Relaxed crystal structures

YTaO4 (C2/c), relaxed in r2SCAN+rVV10:
{"group": "C2/c", "cell": {"a": 6.971, "b": 10.916, "c": 5.049, "beta": 130.66}, "sites": [["Y", "4e", 0, 0.1314, 0.25], ["Ta", "4e", 0, 0.602, 0.25], ["O", "8f", 0.1582, 0.2894, 0.6617], ["O", "8f", 0.2425, 0.4688, 0.2126]]}

LaTiTaO6 (Cm), relaxed in r2SCAN+rVV10:
{"group": "Cm", "cell": {"a": 9.849, "b": 3.868, "c": 7.279, "beta": 116.75}, "sites": [["La", "2a", 0, 0, 0], ["Ti", "2a", 0.811, 0, 0.3726], ["Ta", "2a", 0.1655, 0, 0.5979], ["O", "2a", 0.9701, 0, 0.3093], ["O", "2a", 0.005, 0, 0.6709], ["O", "2a", 0.6576, 0, 0.1147], ["O", "2a", 0.3275, 0, 0.8644], ["O", "2a", 0.2759, 0, 0.4072], ["O", "2a", 0.6926, 0, 0.5632]]}

NaTaMoO6 (Cm), relaxed in r2SCAN+rVV10:
{"group": "Cm", "cell": {"a": 9.719, "b": 3.75, "c": 7.185, "beta": 113.72}, "sites": [["Na", "2a", 0, 0, 0], ["Mo", "2a", 0.8338, 0, 0.3842], ["Ta", "2a", 0.194, 0, 0.6562], ["O", "2a", 0.9867, 0, 0.3172], ["O", "2a", 0.0153, 0, 0.6891], ["O", "2a", 0.6826, 0, 0.155], ["O", "2a", 0.3353, 0, 0.906], ["O", "2a", 0.317, 0, 0.4503], ["O", "2a", 0.7053, 0, 0.5725]]}

CaTaVO6 (Cm), relaxed in r2SCAN+rVV10:
{"group": "Cm", "cell": {"a": 9.565, "b": 3.712, "c": 7.126, "beta": 114.6}, "sites": [["Ca", "2a", 0, 0, 0], ["V", "2a", 0.8177, 0, 0.3666], ["Ta", "2a", 0.1788, 0, 0.6257], ["O", "2a", 0.9724, 0, 0.311], ["O", "2a", 0.009, 0, 0.6851], ["O", "2a", 0.671, 0, 0.1359], ["O", "2a", 0.3364, 0, 0.8831], ["O", "2a", 0.3005, 0, 0.4243], ["O", "2a", 0.6931, 0, 0.5515]]}

CaTaVO6 (P1), relaxed in r2SCAN+rVV10:
{"group": "P1", "cell": {"a": 5.133, "b": 5.132, "c": 7.119, "alpha": 112.98, "beta": 113, "gamma": 42.57}, "sites": [["Ca", "1a", 0, 0, 0], ["V", "1a", 0.792, 0.8446, 0.3674], ["Ta", "1a", 0.1786, 0.1784, 0.6243], ["O", "1a", 0.9632, 0.9826, 0.3107], ["O", "1a", 0.0115, 0.0059, 0.684], ["O", "1a", 0.6715, 0.6695, 0.1367], ["O", "1a", 0.336, 0.3369, 0.8825], ["O", "1a", 0.3013, 0.3006, 0.4234], ["O", "1a", 0.6936, 0.6946, 0.5523]]}

ZrTaO3(BO3) (R3), relaxed in r2SCAN+rVV10:
{"group": "R3", "cell": {"a": 4.858, "c": 14.821}, "sites": [["Ta", "3a", 0, 0, 0.999], ["Zr", "3a", 0, 0, 0.4808], ["B", "3a", 0, 0, 0.2392], ["O", "9b", 0.2941, 0.018, 0.2376], ["O", "9b", 0.6474, -0.004, 0.7328]]}

CdTaVO6 (Cm), relaxed in r2SCAN+rVV10:
{"group": "Cm", "cell": {"a": 9.593, "b": 3.681, "c": 6.952, "beta": 114.54}, "sites": [["Cd", "2a", 0, 0, 0], ["Ta", "2a", 0.1823, 0, 0.6296], ["V", "2a", 0.8201, 0, 0.3626], ["O", "2a", 0.0133, 0, 0.692], ["O", "2a", 0.3055, 0, 0.425], ["O", "2a", 0.3422, 0, 0.8914], ["O", "2a", 0.6724, 0, 0.1278], ["O", "2a", 0.6958, 0, 0.5508], ["O", "2a", 0.9764, 0, 0.3074]]}
